Relaxed structures from a DFT study of the In vacancy at the perfect screw dislocation in InP (F-43m)

They can include metastable forms and reference structures, such as a clean host or a free molecule. Learned potentials proposed many of the starting structures, and made any amorphous part.

The defect in the perfect supercell (In287P288, net moment 3 μB), relaxed in r2SCAN:
575
Lattice="21.7031 -20.4618 0 21.7031 20.4618 0 0 0 16.707" pbc="T T T"
P 21.704 -17.904 0
In 24.116 -17.05 -0.001
P 16.881 -14.499 -0.001
P 24.118 -14.492 -0.001
In 19.292 -13.643 0
In 26.531 -13.637 -0.001
P 12.058 -11.087 0
P 19.294 -11.085 -0.001
P 26.535 -11.079 -0.002
In 14.469 -10.233 0
In 21.706 -10.23 0
P 14.469 -7.675 0
P 21.708 -7.672 -0.001
In 9.645 -6.822 0
In 16.881 -6.821 0
In 24.121 -6.819 -0.001
P 9.645 -4.264 0
P 16.88 -4.263 0
P 24.116 -4.262 0
P 31.353 -4.264 0.002
In 4.822 -3.41 0
In 12.057 -3.411 0
In 19.291 -3.409 0
P 4.823 -0.852 0
P 12.057 -0.853 0
P 19.291 -0.85 0
P 26.526 -0.853 0
P 40.994 -0.854 0
In -0.001 0 -0.001
In 7.234 0.001 -0.001
In 14.468 0 0
In 21.703 0.001 0
P 36.172 2.548 -0.002
P 7.235 2.559 0
P 14.468 2.558 0
P 21.702 2.559 0
P 28.937 2.556 0
In 9.646 3.413 -0.001
In 16.878 3.414 0
In 24.114 3.411 0
In 31.35 3.403 -0.001
In 38.582 3.404 -0.001
P 9.647 5.97 0
P 16.878 5.972 -0.001
P 24.113 5.969 0
P 31.35 5.962 0
In 19.289 6.825 -0.001
In 26.525 6.82 0
In 33.761 6.817 0
P 19.288 9.381 -0.001
P 26.524 9.378 0
In 21.699 10.232 -0.001
In 28.937 10.229 0
P 21.699 12.79 -0.001
P 28.936 12.787 0
In 24.111 13.642 0
P 24.114 16.199 0
In 34.966 -6.819 2.044
In 20.498 -17.052 2.088
P 20.5 -14.493 2.088
P 27.733 -14.493 2.088
In 15.675 -13.645 2.088
In 22.912 -13.64 2.088
P 15.676 -11.086 2.088
P 22.914 -11.082 2.087
P 30.146 -11.081 2.087
In 10.852 -10.233 2.088
In 18.088 -10.232 2.088
In 25.327 -10.228 2.087
P 10.851 -7.675 2.089
P 18.088 -7.673 2.088
P 25.335 -7.671 2.084
P 32.554 -7.669 2.088
In 13.263 -6.822 2.088
In 20.5 -6.819 2.088
In 27.751 -6.818 2.081
P 6.028 -4.264 2.088
P 13.263 -4.264 2.088
P 20.498 -4.261 2.088
P 27.735 -4.262 2.087
P 34.962 -4.263 2.087
In 8.439 -3.411 2.088
In 15.674 -3.41 2.088
In 22.91 -3.409 2.088
In 30.148 -3.413 2.085
In 37.373 -3.416 2.083
P 1.204 -0.853 2.088
P 8.44 -0.853 2.088
P 15.674 -0.852 2.088
P 22.908 -0.851 2.088
P 30.144 -0.855 2.087
P 37.377 -0.856 2.087
In 3.616 0 2.088
In 10.851 0.001 2.088
In 18.085 0.003 2.089
In 25.321 0 2.088
In 32.56 -0.02 2.08
In 39.787 -0.002 2.088
P 32.558 2.543 2.083
P 3.617 2.558 2.088
P 10.851 2.559 2.088
P 18.084 2.561 2.089
P 25.319 2.558 2.088
P 39.79 2.557 2.088
In 6.028 3.411 2.088
In 13.262 3.413 2.087
In 20.496 3.413 2.088
In 27.732 3.409 2.088
In 34.967 3.403 2.087
P 13.26 5.971 2.087
P 20.495 5.971 2.088
P 27.731 5.967 2.088
P 34.967 5.962 2.087
In 8.441 6.824 2.088
In 15.666 6.835 2.079
In 22.907 6.822 2.089
In 30.144 6.817 2.088
P 15.662 9.399 2.073
P 22.905 9.38 2.088
P 30.143 9.375 2.088
In 10.855 10.237 2.084
In 18.076 10.238 2.083
In 25.318 10.231 2.088
P 18.062 12.794 2.073
P 25.317 12.789 2.089
In 20.481 13.645 2.079
In 27.729 13.64 2.089
P 20.494 16.201 2.087
In 22.906 17.051 2.087
P 21.703 -17.904 4.177
In 24.114 -17.051 4.177
P 16.882 -14.494 4.176
P 24.115 -14.493 4.177
In 19.293 -13.641 4.176
In 26.527 -13.64 4.176
P 12.059 -11.087 4.176
P 19.295 -11.083 4.176
P 26.528 -11.083 4.176
In 14.47 -10.233 4.176
In 21.707 -10.23 4.176
In 28.941 -10.23 4.175
P 14.471 -7.674 4.177
P 21.71 -7.672 4.175
P 28.941 -7.673 4.177
In 9.644 -6.823 4.177
In 16.883 -6.821 4.177
In 24.123 -6.82 4.173
In 31.352 -6.819 4.174
P 9.645 -4.264 4.177
P 16.881 -4.263 4.177
P 24.116 -4.262 4.176
P 31.349 -4.262 4.177
P 38.581 -4.262 4.175
In 4.821 -3.411 4.176
In 12.057 -3.411 4.177
In 19.292 -3.408 4.177
In 26.529 -3.411 4.175
In 33.761 -3.414 4.174
P 4.822 -0.853 4.176
P 12.056 -0.853 4.176
P 26.527 -0.853 4.176
P 33.762 -0.856 4.177
P 40.994 -0.853 4.176
P 19.291 -0.849 4.178
In -0.001 0 4.176
In 7.233 0 4.176
In 14.468 0.002 4.176
In 21.703 0.002 4.177
In 28.94 -0.002 4.175
In 36.173 -0.003 4.175
P 7.234 2.557 4.176
P 14.467 2.56 4.176
P 21.701 2.56 4.178
P 28.938 2.556 4.176
P 36.173 2.555 4.176
In 9.645 3.411 4.176
In 16.876 3.419 4.174
In 24.114 3.411 4.177
In 31.352 3.401 4.173
In 38.584 3.409 4.176
P 9.645 5.969 4.176
P 16.872 5.98 4.171
P 24.112 5.969 4.178
P 31.351 5.961 4.175
In 12.056 6.824 4.176
In 19.286 6.825 4.175
In 26.525 6.82 4.177
In 33.762 6.817 4.176
P 12.056 9.38 4.175
P 19.283 9.384 4.173
P 26.523 9.378 4.178
In 14.464 10.238 4.171
In 21.697 10.234 4.175
In 28.936 10.228 4.177
P 14.461 12.794 4.163
P 21.689 12.791 4.171
P 28.935 12.786 4.178
In 16.872 13.643 4.172
In 24.105 13.642 4.174
P 24.111 16.199 4.176
In 19.288 17.051 4.176
In 20.497 -17.052 6.265
P 20.498 -14.494 6.265
P 27.732 -14.494 6.265
In 15.676 -13.642 6.265
In 22.91 -13.641 6.265
P 15.677 -11.084 6.265
P 22.911 -11.083 6.265
P 30.144 -11.083 6.265
In 10.852 -10.234 6.265
In 18.089 -10.231 6.265
In 25.323 -10.231 6.265
P 10.852 -7.676 6.265
P 18.091 -7.673 6.265
P 25.324 -7.673 6.265
P 32.553 -7.673 6.265
In 13.264 -6.822 6.265
In 20.504 -6.82 6.265
In 27.735 -6.82 6.265
In 34.961 -6.817 6.265
P 6.026 -4.265 6.265
P 13.263 -4.264 6.265
P 20.499 -4.262 6.265
P 27.732 -4.262 6.265
P 34.965 -4.261 6.265
In 8.438 -3.412 6.265
In 15.674 -3.409 6.265
In 22.911 -3.41 6.265
In 30.144 -3.411 6.265
In 37.377 -3.412 6.265
P 1.205 -0.852 6.265
P 8.439 -0.854 6.265
P 15.674 -0.851 6.265
P 22.91 -0.852 6.265
P 30.144 -0.853 6.265
P 37.377 -0.854 6.265
In 3.616 0 6.265
In 10.85 0 6.265
In 18.084 0.007 6.265
In 25.322 -0.001 6.265
In 32.556 -0.003 6.265
In 39.788 -0.001 6.265
P 3.617 2.558 6.265
P 10.85 2.558 6.265
P 18.081 2.567 6.265
P 25.321 2.558 6.265
P 32.557 2.555 6.265
P 39.789 2.557 6.265
In 6.028 3.411 6.265
In 13.261 3.412 6.265
In 20.494 3.415 6.265
In 27.733 3.409 6.265
In 34.968 3.408 6.265
P 13.26 5.97 6.265
P 20.491 5.974 6.265
P 27.732 5.967 6.265
P 34.968 5.966 6.265
In 8.44 6.822 6.265
In 15.669 6.827 6.265
In 22.905 6.823 6.265
In 30.146 6.813 6.265
P 15.668 9.386 6.265
P 22.902 9.382 6.265
P 30.144 9.373 6.265
In 10.853 10.232 6.265
In 18.08 10.235 6.265
In 25.315 10.231 6.265
P 18.077 12.792 6.265
P 25.31 12.789 6.265
In 20.49 13.643 6.265
In 27.725 13.639 6.265
P 20.495 16.2 6.265
In 22.906 17.052 6.265
P 21.703 -17.904 8.353
In 24.114 -17.051 8.353
P 16.882 -14.494 8.354
P 24.115 -14.493 8.353
In 19.293 -13.641 8.354
In 26.527 -13.64 8.353
P 12.059 -11.087 8.354
P 19.295 -11.083 8.354
P 26.528 -11.083 8.353
In 14.47 -10.233 8.354
In 21.707 -10.23 8.354
In 28.941 -10.23 8.355
P 14.471 -7.674 8.353
P 21.71 -7.672 8.355
P 28.941 -7.673 8.353
In 9.644 -6.823 8.353
In 16.883 -6.821 8.353
In 24.124 -6.82 8.356
In 31.352 -6.819 8.356
P 9.645 -4.264 8.353
P 16.881 -4.263 8.353
P 24.116 -4.262 8.354
P 31.349 -4.262 8.353
P 38.581 -4.262 8.355
In 4.821 -3.411 8.354
In 12.057 -3.411 8.353
In 19.292 -3.408 8.353
In 26.529 -3.411 8.354
In 33.761 -3.414 8.356
P 4.822 -0.854 8.354
P 12.056 -0.853 8.353
P 26.527 -0.853 8.354
P 33.762 -0.856 8.353
P 40.994 -0.853 8.354
P 19.291 -0.849 8.352
In -0.002 0 8.354
In 7.233 0 8.353
In 14.468 0.002 8.354
In 21.703 0.002 8.353
In 28.94 -0.002 8.354
In 36.173 -0.003 8.355
P 7.234 2.557 8.353
P 14.467 2.56 8.354
P 21.702 2.56 8.352
P 28.938 2.556 8.354
P 36.173 2.555 8.354
In 9.645 3.411 8.354
In 16.876 3.419 8.356
In 24.114 3.411 8.352
In 31.352 3.401 8.357
In 38.584 3.409 8.354
P 9.645 5.969 8.354
P 16.873 5.98 8.358
P 24.112 5.969 8.352
P 31.351 5.961 8.355
In 12.056 6.824 8.354
In 19.286 6.825 8.355
In 26.525 6.82 8.353
In 33.762 6.817 8.354
P 12.055 9.38 8.355
P 19.283 9.384 8.357
P 26.523 9.378 8.352
In 14.464 10.238 8.358
In 21.697 10.234 8.355
In 28.937 10.228 8.352
P 14.461 12.794 8.366
P 21.689 12.791 8.358
P 28.935 12.786 8.352
In 16.872 13.643 8.358
In 24.105 13.642 8.356
P 24.111 16.199 8.354
In 19.288 17.051 8.354
In 20.498 -17.052 10.442
P 20.5 -14.493 10.442
P 27.733 -14.493 10.442
In 15.675 -13.645 10.442
In 22.911 -13.64 10.442
P 15.676 -11.086 10.442
P 22.914 -11.082 10.443
P 30.146 -11.081 10.443
In 10.852 -10.233 10.441
In 18.088 -10.232 10.442
In 25.327 -10.229 10.443
P 10.851 -7.675 10.441
P 18.088 -7.674 10.442
P 25.334 -7.671 10.446
P 32.554 -7.669 10.442
In 13.263 -6.822 10.441
In 20.5 -6.82 10.442
In 27.751 -6.818 10.449
P 6.028 -4.264 10.441
P 13.263 -4.264 10.441
P 20.498 -4.261 10.441
P 27.735 -4.262 10.443
P 34.962 -4.263 10.443
In 8.439 -3.411 10.442
In 15.674 -3.41 10.441
In 22.91 -3.409 10.442
In 30.148 -3.413 10.444
In 37.373 -3.416 10.447
P 1.204 -0.853 10.442
P 8.44 -0.853 10.442
P 15.674 -0.852 10.441
P 22.909 -0.851 10.441
P 30.144 -0.855 10.443
P 37.377 -0.856 10.443
In 3.616 0 10.442
In 10.851 0.001 10.442
In 18.085 0.003 10.441
In 25.321 0 10.442
In 32.56 -0.02 10.45
In 39.786 -0.002 10.442
P 32.558 2.543 10.447
P 3.617 2.558 10.442
P 10.851 2.559 10.442
P 18.084 2.561 10.441
P 25.32 2.558 10.441
P 39.79 2.557 10.442
In 6.029 3.411 10.442
In 13.262 3.413 10.442
In 20.496 3.413 10.441
In 27.732 3.409 10.442
In 34.967 3.403 10.443
P 13.26 5.97 10.443
P 20.495 5.971 10.441
P 27.731 5.967 10.441
P 34.967 5.962 10.443
In 8.441 6.824 10.442
In 22.907 6.822 10.441
In 30.144 6.817 10.442
P 22.906 9.38 10.441
P 30.143 9.375 10.441
In 10.855 10.237 10.446
In 18.076 10.238 10.447
In 25.318 10.231 10.441
P 25.317 12.788 10.441
In 27.729 13.64 10.441
P 20.494 16.201 10.443
In 22.906 17.051 10.442
In 34.965 -6.819 10.484
In 15.666 6.835 10.451
P 15.662 9.399 10.457
P 18.063 12.794 10.457
In 20.481 13.645 10.451
P 21.704 -17.904 12.53
In 24.116 -17.05 12.53
P 16.881 -14.499 12.531
P 24.118 -14.491 12.531
In 19.292 -13.643 12.53
In 26.531 -13.638 12.531
P 12.058 -11.087 12.53
P 19.294 -11.085 12.53
P 26.535 -11.079 12.532
In 14.469 -10.233 12.53
In 21.706 -10.23 12.53
In 28.948 -10.224 12.534
P 14.469 -7.675 12.53
P 21.708 -7.672 12.53
P 28.968 -7.668 12.539
In 9.645 -6.822 12.53
In 16.881 -6.821 12.53
In 24.121 -6.82 12.531
P 9.645 -4.264 12.53
P 16.88 -4.263 12.53
P 24.116 -4.262 12.53
P 31.353 -4.264 12.528
P 38.583 -4.261 12.534
In 4.822 -3.41 12.53
In 12.057 -3.411 12.53
In 19.291 -3.409 12.53
In 26.529 -3.411 12.532
P 4.823 -0.852 12.53
P 12.057 -0.853 12.53
P 19.291 -0.85 12.53
P 26.526 -0.853 12.53
P 33.766 -0.884 12.54
P 40.994 -0.854 12.53
In -0.001 0 12.531
In 7.234 0.001 12.53
In 14.468 0 12.53
In 21.703 0.001 12.53
In 28.939 -0.003 12.532
In 36.169 -0.013 12.534
P 36.172 2.548 12.532
P 7.235 2.559 12.53
P 14.468 2.558 12.53
P 21.702 2.559 12.53
P 28.937 2.556 12.53
In 9.646 3.412 12.531
In 16.878 3.414 12.53
In 24.114 3.411 12.53
In 31.35 3.403 12.531
In 38.582 3.404 12.531
P 9.647 5.97 12.53
P 16.878 5.972 12.53
P 24.113 5.969 12.53
P 31.35 5.962 12.53
In 12.057 6.825 12.532
In 19.289 6.824 12.53
In 26.525 6.82 12.53
In 33.761 6.817 12.53
P 12.056 9.379 12.533
P 19.288 9.381 12.531
P 26.524 9.378 12.53
In 21.699 10.232 12.53
In 28.937 10.229 12.53
P 21.699 12.79 12.531
P 28.936 12.787 12.53
In 24.111 13.642 12.53
P 24.114 16.199 12.53
In 19.287 17.051 12.533
In 31.402 -6.821 12.565
In 33.782 -3.462 12.569
In 14.451 10.272 12.556
P 14.425 12.82 12.598
In 16.836 13.646 12.556
In 20.493 -17.058 14.618
P 20.497 -14.498 14.618
P 27.743 -14.483 14.618
In 15.675 -13.645 14.618
In 22.909 -13.643 14.618
P 15.675 -11.086 14.618
P 22.912 -11.084 14.618
P 30.168 -11.061 14.618
In 10.851 -10.233 14.618
In 18.087 -10.232 14.618
In 25.325 -10.23 14.618
In 32.588 -10.175 14.619
P 10.851 -7.675 14.618
P 18.088 -7.674 14.618
P 25.329 -7.672 14.618
P 32.677 -7.627 14.619
In 13.263 -6.822 14.618
In 20.5 -6.82 14.618
In 27.745 -6.821 14.618
P 34.964 -4.408 14.619
P 6.028 -4.264 14.618
P 13.263 -4.264 14.618
P 20.497 -4.262 14.618
P 27.735 -4.263 14.618
In 37.331 -3.462 14.619
In 8.439 -3.411 14.618
In 15.674 -3.41 14.618
In 22.91 -3.41 14.618
In 30.151 -3.417 14.618
P 1.207 -0.85 14.618
P 8.44 -0.853 14.618
P 15.674 -0.852 14.618
P 22.908 -0.851 14.618
P 30.144 -0.856 14.618
P 37.365 -0.884 14.618
In 3.619 0.003 14.618
In 10.851 0 14.618
In 18.085 0.002 14.618
In 25.321 0 14.618
In 32.56 -0.014 14.618
In 39.779 -0.019 14.618
P 32.556 2.547 14.618
P 39.784 2.544 14.618
P 3.622 2.562 14.618
P 10.851 2.558 14.618
P 18.084 2.561 14.618
P 25.319 2.558 14.618
In 6.034 3.418 14.618
In 13.262 3.411 14.618
In 20.496 3.413 14.618
In 27.732 3.409 14.618
In 34.966 3.404 14.618
P 13.262 5.967 14.618
P 20.495 5.97 14.618
P 27.731 5.967 14.618
P 34.967 5.963 14.618
In 8.454 6.837 14.618
In 15.671 6.825 14.618
In 22.907 6.822 14.618
In 30.143 6.817 14.618
P 15.671 9.379 14.619
P 22.906 9.379 14.618
P 30.143 9.375 14.618
In 18.078 10.237 14.618
In 25.318 10.231 14.618
P 18.084 12.793 14.619
P 25.317 12.789 14.618
In 20.493 13.644 14.618
In 27.729 13.64 14.618
P 20.498 16.201 14.618
In 22.909 17.053 14.618
P 14.422 12.822 16.634
In 28.949 -10.224 16.703
P 28.968 -7.668 16.698
In 31.402 -6.821 16.673
P 38.583 -4.261 16.703
In 33.782 -3.462 16.668
In 26.529 -3.411 16.705
P 33.766 -0.884 16.697
In 28.939 -0.003 16.705
In 36.169 -0.013 16.703
In 12.057 6.825 16.705
P 12.056 9.379 16.704
In 14.45 10.274 16.681
In 16.834 13.645 16.681
In 19.288 17.051 16.704
